Relaxed point defects in ZrO2 (P21/c)

Each is one defect in a periodic cell, named by the atoms that it adds and removes. Nearby atoms may have rearranged, and its site needn't be the most stable one. Unless it was free, the lattice is the bulk crystal's, which may come from another functional.

Ta in place of one Zr atom (O48TaZr23, atomic moments summing to 0.8 μB), loosely relaxed in r2SCAN:
72
Lattice="6.0163 -5.2254 -5.2712 6.0163 5.2254 -5.2712 3.4307 0 10.5131" pbc="T T T"
O 8.532 0.874 -7.082
Zr 10.271 -0.22 -6.801
Zr 7.349 -2.836 -6.378
Zr 7.355 2.398 -6.373
O 9.077 -1.758 -6.08
O 10.92 1.274 -5.391
O 6.255 -1.267 -5.152
O 11.403 -1.275 -5.16
O 6.334 3.989 -5.137
O 8.097 1.734 -4.454
O 8.076 -3.532 -4.441
Zr 9.82 -2.402 -4.169
Zr 9.817 2.846 -4.175
Zr 12.071 0.22 -3.755
Zr 6.919 0.222 -3.745
O 8.649 -0.877 -3.462
O 5.335 -3.899 -2.756
O 10.5 1.345 -2.763
O 5.35 1.366 -2.754
O 5.813 -1.347 -2.523
O 10.984 -1.349 -2.531
O 5.869 3.911 -2.524
O 7.615 -4.396 -1.869
O 2.518 0.871 -1.823
O 7.669 0.862 -1.819
O 12.838 0.885 -1.842
Zr 14.571 -0.21 -1.551
Zr 4.248 -0.214 -1.531
Zr 9.405 -0.219 -1.543
Zr 6.479 -2.828 -1.117
Zr 6.493 2.398 -1.115
O 3.086 -1.752 -0.831
O 8.233 -1.763 -0.847
O 8.224 3.489 -0.83
O 4.912 1.269 -0.123
O 10.068 1.27 -0.133
O 5.409 -1.266 0.106
O 10.55 -1.266 0.101
O 7.251 -3.503 0.782
O 7.241 1.743 0.804
O 12.397 1.738 0.791
Zr 8.97 -2.393 1.083
Zr 8.975 2.838 1.089
Ta 0.883 0.236 1.548
Zr 6.054 0.226 1.513
Zr 11.214 0.22 1.515
O 2.574 -0.874 1.79
O 7.781 -0.88 1.798
O 12.938 -0.877 1.812
O 7.787 4.35 1.807
O 9.634 -3.876 2.497
O 4.471 1.342 2.512
O 9.634 1.346 2.496
O 4.933 -1.338 2.736
O 10.114 -1.342 2.732
O 10.12 3.885 2.728
O 6.809 0.878 3.434
Zr 3.378 -0.216 3.716
Zr 8.543 -0.216 3.719
Zr 5.622 -2.834 4.147
Zr 5.637 2.398 4.157
O 7.361 -1.743 4.43
O 7.386 3.496 4.44
O 4.051 1.267 5.129
O 9.203 1.277 5.126
O 9.23 -3.97 5.154
O 4.535 -1.263 5.365
O 6.389 1.759 6.071
Zr 8.113 -2.395 6.349
Zr 8.141 2.871 6.354
Zr 5.206 0.228 6.772
O 6.932 -0.867 7.052

Ta in place of one Zr atom (O96TaZr47, charge +1), relaxed in r2SCAN:
144
Lattice="-4.2926 10.4509 -5.2517 -4.2926 -10.4509 -5.2517 -6.8782 0 10.5326" pbc="T T T"
Ta -7.675 0.24 -8.975
O -9.191 1.306 -8.045
O -8.726 -1.292 -7.773
O -6.928 -4.349 -7.053
O -6.963 0.845 -7.122
Zr -10.357 -0.223 -6.763
Zr -8.106 -2.823 -6.342
Zr -8.112 2.409 -6.342
O -6.375 -1.73 -6.069
O -6.378 3.472 -6.072
O -4.536 -3.96 -5.363
O -9.683 1.278 -5.38
O -4.548 1.265 -5.371
O -4.529 6.518 -5.363
O -4.496 -9.211 -5.324
O -9.209 -1.266 -5.133
O -7.347 1.727 -4.451
O -7.358 -3.48 -4.429
O -7.349 6.974 -4.418
Zr -5.639 -7.605 -4.148
Zr -10.784 -2.393 -4.132
Zr -5.624 -2.394 -4.139
Zr -5.627 2.837 -4.141
Zr -5.622 8.067 -4.133
Zr -8.549 -5.001 -3.715
Zr -3.391 -5.008 -3.723
Zr -8.54 0.217 -3.721
Zr -3.393 0.22 -3.724
Zr -8.545 5.449 -3.71
Zr -3.394 5.453 -3.718
O -6.812 -6.091 -3.434
O -11.971 -0.87 -3.421
O -6.807 -0.871 -3.433
O -6.811 4.355 -3.433
O -10.122 -3.877 -2.721
O -4.959 -3.882 -2.73
O -10.116 1.343 -2.733
O -4.961 1.35 -2.733
O -4.965 6.597 -2.723
O -4.498 -6.586 -2.5
O -9.638 -1.339 -2.497
O -4.476 -1.344 -2.498
O -9.645 3.885 -2.49
O -4.484 3.891 -2.501
O -2.635 -4.357 -1.803
O -7.793 -4.347 -1.795
O -12.951 0.882 -1.78
O -7.788 0.878 -1.804
O -2.629 0.877 -1.804
O -7.793 6.104 -1.794
Zr -6.063 -5.437 -1.508
Zr -11.213 -0.212 -1.508
Zr -6.057 -0.217 -1.511
Zr -6.063 5.012 -1.507
Zr -8.975 -2.825 -1.083
Zr -3.812 -2.829 -1.087
Zr -8.974 2.395 -1.088
Zr -3.826 2.397 -1.094
Zr -8.982 7.622 -1.084
O -7.246 -6.957 -0.798
O -12.398 -1.737 -0.792
O -7.243 -1.734 -0.797
O -2.048 -1.747 -0.802
O -7.245 3.49 -0.799
O -2.078 3.477 -0.811
O -7.242 8.717 -0.802
O -5.388 -3.952 -0.1
O -10.563 -3.942 -0.087
O -10.561 1.276 -0.093
O -5.394 1.271 -0.101
O -10.555 6.493 -0.093
O -5.394 6.499 -0.101
O -10.075 -6.487 0.138
O -4.91 -6.495 0.128
O -10.077 -1.263 0.138
O -4.907 -1.267 0.131
O -10.082 3.951 0.144
O -4.914 3.958 0.128
O -8.225 -8.713 0.836
O -13.377 -3.476 0.848
O -8.223 -3.485 0.836
O -8.227 1.742 0.835
O -3.057 1.735 0.822
O -8.225 6.97 0.835
O -13.408 1.66 0.886
Zr -6.494 -7.618 1.118
Zr -11.655 -2.394 1.115
Zr -6.49 -2.392 1.122
Zr -11.63 2.835 1.14
Zr -6.492 2.834 1.121
Zr -9.408 -5.002 1.547
Zr -9.409 0.223 1.544
Zr -4.254 0.222 1.54
Zr -9.404 5.448 1.542
O -7.683 -6.106 1.841
O -7.684 -0.874 1.834
O -2.515 -0.875 1.83
O -12.922 -0.843 1.81
O -12.843 4.325 1.847
O -7.676 4.356 1.832
O -10.986 -3.875 2.533
O -5.833 -3.883 2.533
O -11.002 1.344 2.535
O -5.826 1.344 2.532
O -10.984 6.565 2.538
O -10.501 -6.574 2.77
O -10.559 -1.335 2.756
O -5.349 -1.338 2.761
O -10.503 3.879 2.761
O -5.347 3.885 2.759
O -10.508 9.107 2.789
O -3.482 0.89 3.45
O -8.664 -4.359 3.473
O -8.668 0.869 3.467
O -8.656 6.103 3.465
Zr -6.92 5.01 3.749
Zr -12.075 -5.44 3.756
Zr -6.932 -5.449 3.754
Zr -12.077 -0.213 3.766
Zr -6.928 -0.217 3.754
Zr -12.074 5.011 3.759
Zr -9.849 -8.055 4.166
Zr -9.845 -2.831 4.177
Zr -9.84 2.396 4.178
Zr -4.685 2.399 4.17
Zr -9.827 7.616 4.175
O -8.123 -6.984 4.489
O -8.117 -1.74 4.461
O -8.111 3.489 4.459
O -6.263 1.272 5.164
O -10.928 -6.504 5.401
O -10.932 -1.263 5.396
O -5.786 -1.268 5.397
O -10.937 3.969 5.398
O -10.877 9.256 5.466
O -9.089 -3.491 6.097
O -9.094 1.746 6.096
Zr -7.359 -2.396 6.382
Zr -7.359 2.837 6.377
Zr -5.118 0.22 6.803
O -8.538 -0.87 7.097
O -8.54 4.361 7.09
O -6.699 1.351 7.802
Zr -7.786 -0.212 9.008

Ta in place of one Zr atom (O96TaZr47, charge -1), loosely relaxed in r2SCAN:
144
Lattice="-4.2926 10.4509 -5.2517 -4.2926 -10.4509 -5.2517 -6.8782 0 10.5326" pbc="T T T"
Ta -7.708 0.239 -8.953
O -8.697 -1.32 -7.776
O -6.927 -4.366 -7.051
O -6.996 0.819 -7.108
Zr -10.334 -0.226 -6.776
Zr -8.126 2.396 -6.353
Zr -8.116 -2.83 -6.35
O -6.386 -1.736 -6.063
O -6.364 3.455 -6.088
O -4.542 -3.957 -5.361
O -4.553 1.257 -5.369
O -4.536 6.49 -5.364
O -4.489 -9.194 -5.339
O -9.706 1.278 -5.348
O -9.212 -1.272 -5.122
O -7.361 -3.481 -4.427
O -7.351 1.728 -4.45
O -7.349 6.988 -4.413
Zr -5.625 2.826 -4.15
Zr -5.619 -7.615 -4.142
Zr -10.788 -2.392 -4.133
Zr -5.63 -2.391 -4.141
Zr -5.585 8.098 -4.144
Zr -8.548 -5.002 -3.716
Zr -3.391 -5.006 -3.722
Zr -8.548 0.219 -3.723
Zr -3.388 0.214 -3.726
Zr -3.387 5.445 -3.726
Zr -8.533 5.46 -3.719
O -6.812 -6.089 -3.437
O -11.963 -0.863 -3.428
O -6.808 -0.868 -3.435
O -6.803 4.355 -3.446
O -4.993 -9.121 -2.733
O -10.124 -3.88 -2.722
O -4.963 -3.877 -2.73
O -10.116 1.347 -2.726
O -4.958 1.342 -2.737
O -4.952 6.585 -2.736
O -4.501 -6.572 -2.5
O -9.633 -1.341 -2.498
O -4.474 -1.342 -2.5
O -9.631 3.885 -2.5
O -4.478 3.879 -2.505
O -2.636 -4.359 -1.798
O -7.794 -4.348 -1.794
O -12.945 0.863 -1.787
O -7.784 0.877 -1.804
O -2.626 0.871 -1.801
O -7.789 6.092 -1.795
Zr -6.062 -5.435 -1.512
Zr -11.209 -0.221 -1.498
Zr -6.054 -0.219 -1.511
Zr -6.05 5.009 -1.518
Zr -8.983 -2.828 -1.081
Zr -3.806 -2.826 -1.079
Zr -8.97 2.396 -1.09
Zr -3.813 2.39 -1.094
Zr -8.975 7.619 -1.083
O -7.24 -6.961 -0.804
O -12.371 -1.767 -0.811
O -7.237 -1.741 -0.805
O -2.053 -1.741 -0.808
O -7.235 3.487 -0.808
O -2.072 3.472 -0.816
O -7.25 8.704 -0.799
O -10.553 -3.962 -0.091
O -5.39 -3.952 -0.101
O -10.538 1.274 -0.101
O -5.389 1.271 -0.107
O -10.559 6.492 -0.095
O -5.41 6.493 -0.098
O -10.071 -6.489 0.135
O -4.907 -6.485 0.123
O -10.041 -1.264 0.126
O -4.904 -1.263 0.127
O -10.064 3.953 0.131
O -4.903 3.957 0.123
O -8.23 -8.698 0.843
O -8.22 -3.485 0.837
O -8.219 1.743 0.832
O -3.055 1.74 0.823
O -8.23 6.967 0.84
O -13.388 -3.486 0.851
O -13.392 1.689 0.86
Zr -6.485 -7.615 1.114
Zr -11.657 -2.373 1.12
Zr -6.486 -2.388 1.116
Zr -11.653 2.822 1.124
Zr -6.485 2.832 1.114
Zr -9.41 -5.002 1.546
Zr -9.416 0.224 1.542
Zr -9.411 5.442 1.545
Zr -4.246 0.223 1.551
O -7.674 -6.098 1.831
O -12.886 -0.854 1.807
O -7.678 -0.872 1.826
O -2.512 -0.863 1.826
O -12.838 4.348 1.837
O -7.675 4.352 1.825
O -10.979 -3.876 2.538
O -5.826 -3.879 2.527
O -11.007 1.344 2.543
O -5.84 1.348 2.531
O -10.989 6.566 2.533
O -10.496 -6.571 2.763
O -10.518 -1.34 2.76
O -5.35 -1.346 2.76
O -10.505 3.874 2.763
O -5.346 3.882 2.754
O -10.496 9.107 2.763
O -8.654 -4.359 3.471
O -8.667 0.867 3.464
O -3.506 0.873 3.468
O -8.66 6.086 3.468
Zr -6.917 -5.447 3.745
Zr -12.082 -0.225 3.739
Zr -6.926 -0.219 3.744
Zr -6.922 5.006 3.747
Zr -12.069 -5.446 3.755
Zr -12.073 5.005 3.758
Zr -9.831 -8.062 4.167
Zr -9.847 -2.834 4.175
Zr -9.847 2.39 4.174
Zr -4.685 2.391 4.167
Zr -9.838 7.621 4.181
O -8.104 -6.983 4.464
O -8.114 -1.741 4.456
O -8.105 3.476 4.452
O -6.269 1.266 5.163
O -10.913 -6.501 5.399
O -10.934 -1.271 5.398
O -5.784 -1.269 5.39
O -10.934 3.956 5.396
O -10.822 9.225 5.404
O -9.09 -3.483 6.098
O -9.095 1.742 6.096
Zr -7.355 -2.392 6.379
Zr -7.35 2.831 6.373
Zr -5.112 0.219 6.795
O -8.533 -0.871 7.095
O -8.527 4.353 7.082
O -6.693 1.345 7.793
Zr -7.764 -0.213 9.023
